Relaxed structures from a DFT study of an adlayer of atomic N on Co/Si-terminated CoSi2(110)

They can include metastable forms and reference structures, such as a clean host or a free molecule. Learned potentials proposed many of the starting structures, and made any amorphous part.

A slab (Co30N17Si60), relaxed in rev-vdW-DF2 with the first 54 atoms held:
107
Lattice="11.3475 0 0 -3.7825 10.6985 0 0 0 22.5" pbc="T T F"
Co 0 0 6
Si 6.935 0.446 6
Si 9.456 1.337 6
Co 5.043 1.783 6
Si 0.63 2.229 6
Si 3.152 3.12 6
Co -1.261 3.566 6
Si 5.674 4.012 6
Si 8.195 4.904 6
Co 3.783 5.349 6
Si -0.63 5.795 6
Si 1.891 6.687 6
Co -2.522 7.132 6
Si 4.413 7.578 6
Si 6.935 8.47 6
Co 2.522 8.915 6
Si -1.891 9.361 6
Si 0.63 10.253 6
Si 1.261 0.446 7.891
Co 8.195 0.892 7.891
Si 3.783 1.337 7.891
Si 6.304 2.229 7.891
Co 1.891 2.675 7.891
Si 8.826 3.12 7.891
Si 0 4.012 7.891
Co 6.935 4.458 7.891
Si 2.522 4.904 7.891
Si 5.043 5.795 7.891
Co 0.63 6.241 7.891
Si 7.565 6.687 7.891
Si -1.261 7.578 7.891
Co 5.674 8.024 7.891
Si 1.261 8.47 7.891
Si 3.782 9.361 7.891
Co -0.63 9.807 7.891
Si 6.304 10.253 7.891
Co 0 0 9.783
Si 6.935 0.446 9.783
Si 9.456 1.337 9.783
Co 5.043 1.783 9.783
Si 0.63 2.229 9.783
Si 3.152 3.12 9.783
Co -1.261 3.566 9.783
Si 5.674 4.012 9.783
Si 8.195 4.904 9.783
Co 3.783 5.349 9.783
Si -0.63 5.795 9.783
Si 1.891 6.687 9.783
Co -2.522 7.132 9.783
Si 4.413 7.578 9.783
Si 6.935 8.47 9.783
Co 2.522 8.915 9.783
Si -1.891 9.361 9.783
Si 0.63 10.253 9.783
Si 1.379 0.454 11.485
Si 6.341 2.413 11.514
Si 7.486 6.583 11.463
Si 1.163 8.438 11.541
Co 8.065 0.911 11.646
Si 8.819 3.139 11.586
Si 2.579 4.821 11.644
Si 5.025 5.785 11.591
Si -1.202 7.635 11.564
Co 5.753 8 11.649
Si 3.878 9.339 11.583
Si 6.235 10.281 11.626
Si -0.094 3.977 11.736
Co 0.723 6.182 11.743
Co -0.609 9.854 11.728
Si 3.969 1.326 11.765
Co 1.965 2.63 11.815
Co 6.907 4.516 12.244
Co 5.897 1.07 13.195
N -1.786 7.309 13.246
N 3.46 8.771 13.308
N 6.7 10.657 13.342
Co 3.999 5.01 13.414
Co 9.755 3.733 13.495
Co 7.639 7.276 13.538
Co 1.815 7.795 13.54
N 7.793 0.874 13.562
Si 4.3 7.221 13.583
N 1.434 1.684 13.678
Si -0.965 5.844 13.73
Co -2.69 10.529 13.657
N 5.88 7.773 13.845
Si 0.781 9.781 13.809
Si 5.659 3.048 13.93
N 0.654 6.344 13.868
Si 2.723 2.875 13.996
N -0.909 9.893 13.988
Si 9.345 0.97 14.336
Si 0.217 2.809 14.31
N 7.018 3.948 14.307
Si 1.931 5.384 14.437
Si 7.906 5.338 14.492
Si 6.381 9.287 14.482
Si 3.575 10.129 14.47
N 4.179 3.402 14.658
N 3.189 6.49 14.711
Si -1.617 8.439 14.7
N 8.053 8.936 14.655
N 1.94 10.539 14.81
N 1.498 3.823 14.942
N 10.105 2.303 14.984
N 9.516 5.118 15.008
N 5.131 10.156 15.321

A slab (Co30N18Si60), relaxed in rev-vdW-DF2 with the first 54 atoms held:
108
Lattice="11.3475 0 0 -3.7825 10.6985 0 0 0 22.5" pbc="T T F"
Co 0 0 6
Si 6.935 0.446 6
Si 9.456 1.337 6
Co 5.043 1.783 6
Si 0.63 2.229 6
Si 3.152 3.12 6
Co -1.261 3.566 6
Si 5.674 4.012 6
Si 8.195 4.904 6
Co 3.783 5.349 6
Si -0.63 5.795 6
Si 1.891 6.687 6
Co -2.522 7.132 6
Si 4.413 7.578 6
Si 6.935 8.47 6
Co 2.522 8.915 6
Si -1.891 9.361 6
Si 0.63 10.253 6
Si 1.261 0.446 7.891
Co 8.195 0.892 7.891
Si 3.783 1.337 7.891
Si 6.304 2.229 7.891
Co 1.891 2.675 7.891
Si 8.826 3.12 7.891
Si 0 4.012 7.891
Co 6.935 4.458 7.891
Si 2.522 4.904 7.891
Si 5.043 5.795 7.891
Co 0.63 6.241 7.891
Si 7.565 6.687 7.891
Si -1.261 7.578 7.891
Co 5.674 8.024 7.891
Si 1.261 8.47 7.891
Si 3.782 9.361 7.891
Co -0.63 9.807 7.891
Si 6.304 10.253 7.891
Co 0 0 9.783
Si 6.935 0.446 9.783
Si 9.456 1.337 9.783
Co 5.043 1.783 9.783
Si 0.63 2.229 9.783
Si 3.152 3.12 9.783
Co -1.261 3.566 9.783
Si 5.674 4.012 9.783
Si 8.195 4.904 9.783
Co 3.783 5.349 9.783
Si -0.63 5.795 9.783
Si 1.891 6.687 9.783
Co -2.522 7.132 9.783
Si 4.413 7.578 9.783
Si 6.935 8.47 9.783
Co 2.522 8.915 9.783
Si -1.891 9.361 9.783
Si 0.63 10.253 9.783
Si 1.376 0.444 11.508
Si 6.306 2.296 11.462
Si 5.077 5.853 11.52
Si 1.201 8.503 11.536
Si 8.773 3.075 11.564
Si 2.509 4.854 11.627
Si 7.581 6.531 11.571
Si -1.154 7.679 11.566
Si 3.927 9.307 11.564
Si 6.241 10.277 11.592
Co 8.045 0.872 11.671
Si 3.89 1.405 11.71
Co 1.891 2.667 11.723
Si -0.077 4.118 11.688
Co 5.849 7.986 11.685
Co -0.541 9.913 11.697
Co 0.742 6.304 11.851
Co 6.745 4.365 11.959
N 8.016 5.469 12.988
N 3.505 8.702 13.246
N 10.401 0.052 13.292
Co 4.099 4.977 13.276
Co 5.624 1.73 13.44
Co 9.62 4.13 13.378
N -1.673 7.556 13.365
N 1.331 1.892 13.562
Co 1.688 8.177 13.632
Co 0.989 0.081 13.741
N 7.452 0.952 13.651
Si 4.376 7.176 13.65
Co 7.762 7.411 13.698
Si 0.684 10.482 13.816
Si 2.697 3.006 13.861
N 5.935 7.823 13.882
Si -0.855 6.102 13.95
N 0.76 6.611 14.062
Si 9.144 1.091 14.192
Si 0.128 3.064 14.155
Si 5.839 3.87 14.219
N 4.341 2.914 14.335
Si 2.054 5.547 14.389
Si -1.714 8.918 14.416
Si 6.319 9.398 14.446
Si 3.474 10.086 14.425
N -0.93 10.385 14.468
N 9.94 2.511 14.629
N 1.519 3.98 14.828
Si 7.979 5.401 14.821
N 3.538 6.225 14.811
N 7.996 9.103 14.753
N 1.848 9.701 14.849
N -1.704 5.368 15.214
N 5.046 10.277 15.224
N 6.763 4.47 15.46

A slab (Co30N18Si60), relaxed in rev-vdW-DF2 with the first 54 atoms held:
108
Lattice="11.3475 0 0 -3.7825 10.6985 0 0 0 22.5" pbc="T T F"
Co 0 0 6
Si 6.935 0.446 6
Si 9.456 1.337 6
Co 5.043 1.783 6
Si 0.63 2.229 6
Si 3.152 3.12 6
Co -1.261 3.566 6
Si 5.674 4.012 6
Si 8.195 4.904 6
Co 3.783 5.349 6
Si -0.63 5.795 6
Si 1.891 6.687 6
Co -2.522 7.132 6
Si 4.413 7.578 6
Si 6.935 8.47 6
Co 2.522 8.915 6
Si -1.891 9.361 6
Si 0.63 10.253 6
Si 1.261 0.446 7.891
Co 8.195 0.892 7.891
Si 3.783 1.337 7.891
Si 6.304 2.229 7.891
Co 1.891 2.675 7.891
Si 8.826 3.12 7.891
Si 0 4.012 7.891
Co 6.935 4.458 7.891
Si 2.522 4.904 7.891
Si 5.043 5.795 7.891
Co 0.63 6.241 7.891
Si 7.565 6.687 7.891
Si -1.261 7.578 7.891
Co 5.674 8.024 7.891
Si 1.261 8.47 7.891
Si 3.782 9.361 7.891
Co -0.63 9.807 7.891
Si 6.304 10.253 7.891
Co 0 0 9.783
Si 6.935 0.446 9.783
Si 9.456 1.337 9.783
Co 5.043 1.783 9.783
Si 0.63 2.229 9.783
Si 3.152 3.12 9.783
Co -1.261 3.566 9.783
Si 5.674 4.012 9.783
Si 8.195 4.904 9.783
Co 3.783 5.349 9.783
Si -0.63 5.795 9.783
Si 1.891 6.687 9.783
Co -2.522 7.132 9.783
Si 4.413 7.578 9.783
Si 6.935 8.47 9.783
Co 2.522 8.915 9.783
Si -1.891 9.361 9.783
Si 0.63 10.253 9.783
Si 1.377 0.472 11.506
Si 6.301 2.279 11.479
Si 8.776 3.079 11.542
Si 1.201 8.516 11.535
Si 2.479 4.891 11.565
Si 5.042 5.723 11.568
Si 7.54 6.552 11.561
Si -1.158 7.684 11.572
Si 3.888 9.325 11.585
Si 6.231 10.218 11.562
Co 8.067 0.877 11.665
Si 3.897 1.487 11.73
Si -0.127 4.161 11.704
Co 5.744 7.916 11.697
Co -0.538 9.943 11.706
Co 1.907 2.708 11.776
Co 6.825 4.347 11.932
Co 0.774 6.327 11.961
N 7.941 5.512 13.027
Co 4.122 4.256 13.066
N 10.369 0.061 13.247
N 3.438 8.784 13.289
Co 9.45 4.224 13.385
N -1.738 7.586 13.353
Co 5.514 1.902 13.478
Si 4.353 7.249 13.483
N 7.377 1.032 13.628
N 1.334 1.934 13.643
Co 0.953 0.131 13.741
Co 7.701 7.449 13.698
Co 1.605 8.283 13.661
Si 0.659 10.637 13.92
Si 0.083 3.142 14.041
Si 1.945 5.597 14.018
Si -0.919 6.162 14.028
N 5.88 7.843 13.97
Si 9.096 1.148 14.11
Si 2.621 2.996 14.169
N 0.674 6.751 14.174
N 3.584 5.954 14.266
Si -1.752 8.988 14.347
Si 6.272 9.445 14.446
Si 3.416 10.175 14.436
N 9.904 2.577 14.507
N -0.975 10.449 14.506
Si 5.694 3.874 14.569
N 4.243 2.865 14.727
N 7.958 9.141 14.724
N 1.398 4.125 14.769
Si 7.887 5.504 14.878
N 1.804 9.794 14.909
N 5.011 10.376 15.189
N -1.802 5.421 15.262
N 6.665 4.665 15.627

A slab (Co30N18Si60), relaxed in rev-vdW-DF2 with the first 54 atoms held:
108
Lattice="11.3475 0 0 -3.7825 10.6985 0 0 0 22.5" pbc="T T F"
Co 0 0 6
Si 6.935 0.446 6
Si 9.456 1.337 6
Co 5.043 1.783 6
Si 0.63 2.229 6
Si 3.152 3.12 6
Co -1.261 3.566 6
Si 5.674 4.012 6
Si 8.195 4.904 6
Co 3.783 5.349 6
Si -0.63 5.795 6
Si 1.891 6.687 6
Co -2.522 7.132 6
Si 4.413 7.578 6
Si 6.935 8.47 6
Co 2.522 8.915 6
Si -1.891 9.361 6
Si 0.63 10.253 6
Si 1.261 0.446 7.891
Co 8.195 0.892 7.891
Si 3.783 1.337 7.891
Si 6.304 2.229 7.891
Co 1.891 2.675 7.891
Si 8.826 3.12 7.891
Si 0 4.012 7.891
Co 6.935 4.458 7.891
Si 2.522 4.904 7.891
Si 5.043 5.795 7.891
Co 0.63 6.241 7.891
Si 7.565 6.687 7.891
Si -1.261 7.578 7.891
Co 5.674 8.024 7.891
Si 1.261 8.47 7.891
Si 3.782 9.361 7.891
Co -0.63 9.807 7.891
Si 6.304 10.253 7.891
Co 0 0 9.783
Si 6.935 0.446 9.783
Si 9.456 1.337 9.783
Co 5.043 1.783 9.783
Si 0.63 2.229 9.783
Si 3.152 3.12 9.783
Co -1.261 3.566 9.783
Si 5.674 4.012 9.783
Si 8.195 4.904 9.783
Co 3.783 5.349 9.783
Si -0.63 5.795 9.783
Si 1.891 6.687 9.783
Co -2.522 7.132 9.783
Si 4.413 7.578 9.783
Si 6.935 8.47 9.783
Co 2.522 8.915 9.783
Si -1.891 9.361 9.783
Si 0.63 10.253 9.783
Si 7.449 6.605 11.422
Si 6.283 2.325 11.544
Si 8.764 3.164 11.539
Si -1.122 7.632 11.464
Si 1.369 0.366 11.581
Si 5.009 5.815 11.573
Si 1.205 8.45 11.559
Si 3.853 9.388 11.581
Co 8.093 0.954 11.67
Si 3.963 1.29 11.747
Co 1.971 2.546 11.695
Si -0.01 4.008 11.71
Co 6.868 4.478 11.744
Co 5.716 8.076 11.662
Co -0.528 9.868 11.744
Si 6.259 10.331 11.661
Si 2.682 4.755 11.755
Co 0.801 6.178 11.801
N -1.832 7.346 13.03
Co 7.572 7.681 13.267
N 3.373 8.862 13.309
N 10.464 0.068 13.386
Co 9.829 3.737 13.406
Co 4.38 5.079 13.548
N 7.693 1.058 13.609
N 1.542 1.619 13.632
Co 5.762 1.599 13.561
N 7.93 4.274 13.555
Si 4.274 7.319 13.595
Co 1.752 7.826 13.579
N 5.813 8.024 13.695
Si 2.882 2.84 13.776
Si -1.134 5.874 13.83
Co -2.681 10.473 13.825
N 0.525 6.375 13.92
Si 0.577 9.71 13.944
Si 6.216 3.704 14.008
Si 0.357 2.835 14.178
N 4.519 2.963 14.205
Si 1.933 5.429 14.157
Si 9.282 1.101 14.332
Si 7.569 5.809 14.443
Si 3.437 10.271 14.422
Si 6.282 9.436 14.528
N 3.123 6.553 14.623
N -1.018 9.582 14.561
N 1.712 3.833 14.729
Si -1.977 8.129 14.684
N 1.793 10.634 14.727
N 7.905 9.006 14.85
N 10.181 2.432 14.856
N 5.994 5.185 14.907
N -2.198 6.372 15.235
N 5.009 10.304 15.308

A slab (Co30N18Si60), relaxed in rev-vdW-DF2 with the first 54 atoms held:
108
Lattice="11.3475 0 0 -3.7825 10.6985 0 0 0 22.5" pbc="T T F"
Co 0 0 6
Si 6.935 0.446 6
Si 9.456 1.337 6
Co 5.043 1.783 6
Si 0.63 2.229 6
Si 3.152 3.12 6
Co -1.261 3.566 6
Si 5.674 4.012 6
Si 8.195 4.904 6
Co 3.783 5.349 6
Si -0.63 5.795 6
Si 1.891 6.687 6
Co -2.522 7.132 6
Si 4.413 7.578 6
Si 6.935 8.47 6
Co 2.522 8.915 6
Si -1.891 9.361 6
Si 0.63 10.253 6
Si 1.261 0.446 7.891
Co 8.195 0.892 7.891
Si 3.783 1.337 7.891
Si 6.304 2.229 7.891
Co 1.891 2.675 7.891
Si 8.826 3.12 7.891
Si 0 4.012 7.891
Co 6.935 4.458 7.891
Si 2.522 4.904 7.891
Si 5.043 5.795 7.891
Co 0.63 6.241 7.891
Si 7.565 6.687 7.891
Si -1.261 7.578 7.891
Co 5.674 8.024 7.891
Si 1.261 8.47 7.891
Si 3.782 9.361 7.891
Co -0.63 9.807 7.891
Si 6.304 10.253 7.891
Co 0 0 9.783
Si 6.935 0.446 9.783
Si 9.456 1.337 9.783
Co 5.043 1.783 9.783
Si 0.63 2.229 9.783
Si 3.152 3.12 9.783
Co -1.261 3.566 9.783
Si 5.674 4.012 9.783
Si 8.195 4.904 9.783
Co 3.783 5.349 9.783
Si -0.63 5.795 9.783
Si 1.891 6.687 9.783
Co -2.522 7.132 9.783
Si 4.413 7.578 9.783
Si 6.935 8.47 9.783
Co 2.522 8.915 9.783
Si -1.891 9.361 9.783
Si 0.63 10.253 9.783
Si 1.389 0.457 11.518
Si 6.283 2.285 11.529
Si 5.067 5.812 11.537
Si 1.189 8.425 11.468
Co 8.11 0.94 11.581
Si 8.78 3.15 11.567
Si -0.062 4.061 11.648
Si 2.419 4.911 11.571
Si 7.539 6.586 11.582
Si -1.209 7.671 11.606
Si 3.851 9.389 11.619
Si 6.237 10.262 11.584
Si 3.907 1.414 11.741
Co 5.704 7.982 11.723
Co -0.498 9.905 11.72
Co 1.969 2.689 11.771
Co 6.766 4.37 11.937
Co 0.617 6.253 11.915
Co 4.13 4.409 13
N 7.964 5.543 12.996
N 10.394 0.155 13.269
Co 9.709 4.295 13.345
N -1.748 7.665 13.413
N 3.304 8.973 13.408
N 7.624 1.205 13.485
Si 4.282 7.449 13.482
Co 1.496 8.26 13.57
Co 5.787 1.917 13.689
N 1.373 2.008 13.672
Co 7.673 7.532 13.716
Co 0.957 0.204 13.774
Si 0.584 10.363 13.841
N 5.839 7.963 13.96
Si 2.687 3.077 14.115
Si 1.877 5.744 14.078
N 3.552 6.063 14.128
Si -0.795 6.319 14.105
Si 9.233 1.269 14.157
Si 0.168 3.222 14.152
Si -1.804 9.059 14.406
Si 3.441 10.456 14.399
Si 5.75 4.008 14.472
Si 6.249 9.547 14.476
N 9.988 2.686 14.627
N 4.324 2.976 14.594
N 0.722 6.934 14.608
N -0.972 10.481 14.621
N 5.645 0.287 14.799
N 1.5 4.2 14.793
Si 7.953 5.547 14.805
N 7.917 9.219 14.777
N -1.739 5.435 15.184
N 5.017 10.512 15.221
N 6.712 4.754 15.573

A slab (Co30N19Si60), relaxed in rev-vdW-DF2 with the first 54 atoms held:
109
Lattice="11.3475 0 0 -3.7825 10.6985 0 0 0 22.5" pbc="T T F"
Co 0 0 6
Si 6.935 0.446 6
Si 9.456 1.337 6
Co 5.043 1.783 6
Si 0.63 2.229 6
Si 3.152 3.12 6
Co -1.261 3.566 6
Si 5.674 4.012 6
Si 8.195 4.904 6
Co 3.783 5.349 6
Si -0.63 5.795 6
Si 1.891 6.687 6
Co -2.522 7.132 6
Si 4.413 7.578 6
Si 6.935 8.47 6
Co 2.522 8.915 6
Si -1.891 9.361 6
Si 0.63 10.253 6
Si 1.261 0.446 7.891
Co 8.195 0.892 7.891
Si 3.783 1.337 7.891
Si 6.304 2.229 7.891
Co 1.891 2.675 7.891
Si 8.826 3.12 7.891
Si 0 4.012 7.891
Co 6.935 4.458 7.891
Si 2.522 4.904 7.891
Si 5.043 5.795 7.891
Co 0.63 6.241 7.891
Si 7.565 6.687 7.891
Si -1.261 7.578 7.891
Co 5.674 8.024 7.891
Si 1.261 8.47 7.891
Si 3.782 9.361 7.891
Co -0.63 9.807 7.891
Si 6.304 10.253 7.891
Co 0 0 9.783
Si 6.935 0.446 9.783
Si 9.456 1.337 9.783
Co 5.043 1.783 9.783
Si 0.63 2.229 9.783
Si 3.152 3.12 9.783
Co -1.261 3.566 9.783
Si 5.674 4.012 9.783
Si 8.195 4.904 9.783
Co 3.783 5.349 9.783
Si -0.63 5.795 9.783
Si 1.891 6.687 9.783
Co -2.522 7.132 9.783
Si 4.413 7.578 9.783
Si 6.935 8.47 9.783
Co 2.522 8.915 9.783
Si -1.891 9.361 9.783
Si 0.63 10.253 9.783
Si 1.374 0.469 11.437
Si 6.308 2.263 11.501
Si 7.504 6.605 11.479
Si -1.122 7.614 11.54
Si 3.909 1.329 11.626
Co 6.811 4.464 11.626
Si 5.037 5.837 11.558
Si 1.21 8.461 11.59
Co 8.072 0.869 11.703
Co 1.978 2.623 11.721
Si 8.801 3.097 11.675
Si -0.051 4.001 11.732
Co 5.767 8.042 11.736
Si 3.847 9.304 11.677
Co -0.577 9.893 11.739
Si 6.255 10.3 11.652
Si 2.749 4.778 11.767
Co 0.846 6.175 11.779
N 7.954 3.958 13.157
N -1.596 7.327 13.247
N 6.811 10.694 13.345
Co 7.816 7.476 13.437
Co 6.003 1.372 13.501
Co 9.913 3.743 13.53
Co 4.507 5.02 13.542
N 3.408 8.744 13.467
N 7.889 0.902 13.633
N 1.558 1.74 13.581
Co -2.585 10.623 13.584
Co 1.601 7.874 13.692
N -0.748 10.122 13.737
Si 2.968 2.8 13.819
Si 6.216 3.461 13.823
N 0.821 6.181 13.819
Si 4.423 7.277 13.767
N 6.018 7.908 13.829
Si -0.868 5.829 13.88
N 4.614 2.631 14.151
Si 0.435 2.894 14.308
Si 7.78 5.409 14.251
Si 9.484 1.012 14.367
Si 2.25 5.375 14.36
Si -1.347 8.609 14.45
Si 6.59 9.359 14.535
Si 0.755 9.794 14.619
Si 3.671 10.168 14.564
N -3.04 9.001 14.71
N 6.201 4.886 14.784
N 1.88 3.79 14.872
N 3.543 6.314 14.88
N 5.883 0.004 15.016
N 10.329 2.32 14.982
N 9.348 5.239 15.001
N 0.153 8.337 15.31
N 5.291 10.205 15.347

A slab (Co30N19Si60), relaxed in rev-vdW-DF2 with the first 54 atoms held:
109
Lattice="11.3475 0 0 -3.7825 10.6985 0 0 0 22.5" pbc="T T F"
Co 0 0 6
Si 6.935 0.446 6
Si 9.456 1.337 6
Co 5.043 1.783 6
Si 0.63 2.229 6
Si 3.152 3.12 6
Co -1.261 3.566 6
Si 5.674 4.012 6
Si 8.195 4.904 6
Co 3.783 5.349 6
Si -0.63 5.795 6
Si 1.891 6.687 6
Co -2.522 7.132 6
Si 4.413 7.578 6
Si 6.935 8.47 6
Co 2.522 8.915 6
Si -1.891 9.361 6
Si 0.63 10.253 6
Si 1.261 0.446 7.891
Co 8.195 0.892 7.891
Si 3.783 1.337 7.891
Si 6.304 2.229 7.891
Co 1.891 2.675 7.891
Si 8.826 3.12 7.891
Si 0 4.012 7.891
Co 6.935 4.458 7.891
Si 2.522 4.904 7.891
Si 5.043 5.795 7.891
Co 0.63 6.241 7.891
Si 7.565 6.687 7.891
Si -1.261 7.578 7.891
Co 5.674 8.024 7.891
Si 1.261 8.47 7.891
Si 3.782 9.361 7.891
Co -0.63 9.807 7.891
Si 6.304 10.253 7.891
Co 0 0 9.783
Si 6.935 0.446 9.783
Si 9.456 1.337 9.783
Co 5.043 1.783 9.783
Si 0.63 2.229 9.783
Si 3.152 3.12 9.783
Co -1.261 3.566 9.783
Si 5.674 4.012 9.783
Si 8.195 4.904 9.783
Co 3.783 5.349 9.783
Si -0.63 5.795 9.783
Si 1.891 6.687 9.783
Co -2.522 7.132 9.783
Si 4.413 7.578 9.783
Si 6.935 8.47 9.783
Co 2.522 8.915 9.783
Si -1.891 9.361 9.783
Si 0.63 10.253 9.783
Si 1.417 0.531 11.322
Si 7.463 6.658 11.43
Si 6.316 2.31 11.546
Si 5.039 5.878 11.547
Si 1.221 8.43 11.525
Si 8.777 3.185 11.613
Co 6.85 4.52 11.642
Si -1.253 7.531 11.6
Co 8.132 0.94 11.727
Si 0.065 3.948 11.659
Co 5.748 8.124 11.704
Si 3.838 9.37 11.666
Co -0.621 9.737 11.682
Si 6.327 10.35 11.742
Si 3.911 1.262 11.808
Co 2.053 2.621 11.765
Si 2.702 4.832 11.767
Co 0.686 6.217 11.845
N -1.846 8.565 12.925
N 3.59 0.163 13.23
N 8.189 4.222 13.208
Co 7.724 7.869 13.202
Co 10.07 3.557 13.44
Co -2.199 10.648 13.369
N 6.996 10.665 13.44
Co 4.573 5.112 13.546
N 3.373 8.813 13.451
Co 6.208 1.604 13.639
Co 1.546 7.998 13.649
N 8.018 0.95 13.659
Si -0.661 5.582 13.718
N 5.946 8.065 13.732
N 1.707 1.736 13.81
Si 4.395 7.351 13.766
Si 3.085 2.865 13.893
Si 6.426 3.691 13.892
N 0.915 6.248 13.901
Si 7.858 5.822 14.02
N 4.759 2.906 14.165
Si 9.602 0.994 14.403
Si 0.579 2.903 14.415
Si 2.348 5.458 14.426
Si 0.754 9.982 14.42
N -1.88 6.383 14.65
Si 3.699 10.233 14.568
N 6.375 5.204 14.714
Si -1.651 8.184 14.682
Si 6.627 9.358 14.685
N 1.976 3.873 14.935
N 5.917 0.089 14.982
N 10.389 2.385 14.971
N 3.633 6.39 14.955
N -0.083 8.706 15.124
N 8.143 8.76 15.133
N 5.313 10.249 15.403

A slab (Co30N19Si60), relaxed in rev-vdW-DF2 with the first 54 atoms held:
109
Lattice="11.3475 0 0 -3.7825 10.6985 0 0 0 22.5" pbc="T T F"
Co 0 0 6
Si 6.935 0.446 6
Si 9.456 1.337 6
Co 5.043 1.783 6
Si 0.63 2.229 6
Si 3.152 3.12 6
Co -1.261 3.566 6
Si 5.674 4.012 6
Si 8.195 4.904 6
Co 3.783 5.349 6
Si -0.63 5.795 6
Si 1.891 6.687 6
Co -2.522 7.132 6
Si 4.413 7.578 6
Si 6.935 8.47 6
Co 2.522 8.915 6
Si -1.891 9.361 6
Si 0.63 10.253 6
Si 1.261 0.446 7.891
Co 8.195 0.892 7.891
Si 3.783 1.337 7.891
Si 6.304 2.229 7.891
Co 1.891 2.675 7.891
Si 8.826 3.12 7.891
Si 0 4.012 7.891
Co 6.935 4.458 7.891
Si 2.522 4.904 7.891
Si 5.043 5.795 7.891
Co 0.63 6.241 7.891
Si 7.565 6.687 7.891
Si -1.261 7.578 7.891
Co 5.674 8.024 7.891
Si 1.261 8.47 7.891
Si 3.782 9.361 7.891
Co -0.63 9.807 7.891
Si 6.304 10.253 7.891
Co 0 0 9.783
Si 6.935 0.446 9.783
Si 9.456 1.337 9.783
Co 5.043 1.783 9.783
Si 0.63 2.229 9.783
Si 3.152 3.12 9.783
Co -1.261 3.566 9.783
Si 5.674 4.012 9.783
Si 8.195 4.904 9.783
Co 3.783 5.349 9.783
Si -0.63 5.795 9.783
Si 1.891 6.687 9.783
Co -2.522 7.132 9.783
Si 4.413 7.578 9.783
Si 6.935 8.47 9.783
Co 2.522 8.915 9.783
Si -1.891 9.361 9.783
Si 0.63 10.253 9.783
Si 1.387 0.509 11.447
Si 6.356 2.245 11.473
Si 5.058 5.819 11.549
Si 7.513 6.619 11.499
Si 3.834 1.357 11.646
Co 1.836 2.704 11.617
Co 6.85 4.461 11.583
Si -1.11 7.59 11.56
Si 1.21 8.462 11.605
Co 8.11 0.872 11.704
Si 8.852 3.085 11.668
Si -0.105 4.077 11.745
Co 5.743 8.021 11.75
Si 3.846 9.319 11.69
Co -0.609 9.865 11.675
Si 6.269 10.282 11.661
Si 2.776 4.781 11.768
Co 0.892 6.182 11.815
N 8.038 4.03 13.117
N 4.295 1.808 13.333
N -1.569 7.302 13.277
N 1.492 1.777 13.394
N 6.833 10.668 13.356
Co 4.602 4.965 13.544
Co 7.844 7.473 13.466
N 3.424 8.769 13.507
Co 6.133 1.389 13.551
Si 2.961 2.826 13.63
Co 9.937 3.76 13.556
Co -2.569 10.629 13.576
N 7.977 0.917 13.664
Si 6.453 3.453 13.726
Si 4.447 7.307 13.73
Co 1.616 7.887 13.722
N -0.746 10.086 13.679
Si -0.838 5.82 13.942
N 0.849 6.183 13.875
N 6.05 7.897 13.865
Si 0.456 2.896 14.282
Si 2.302 5.347 14.291
Si 7.812 5.441 14.299
Si 9.551 0.999 14.403
Si -1.316 8.606 14.454
Si 6.629 9.347 14.565
Si 0.771 9.843 14.569
Si 3.726 10.184 14.589
N -2.999 9.024 14.737
N 1.952 3.743 14.818
N 6.215 4.818 14.754
N 3.626 6.256 14.803
N 5.919 0.045 14.987
N 10.389 2.308 15.01
N 9.364 5.234 15.061
N 0.205 8.389 15.303
N 5.339 10.197 15.389
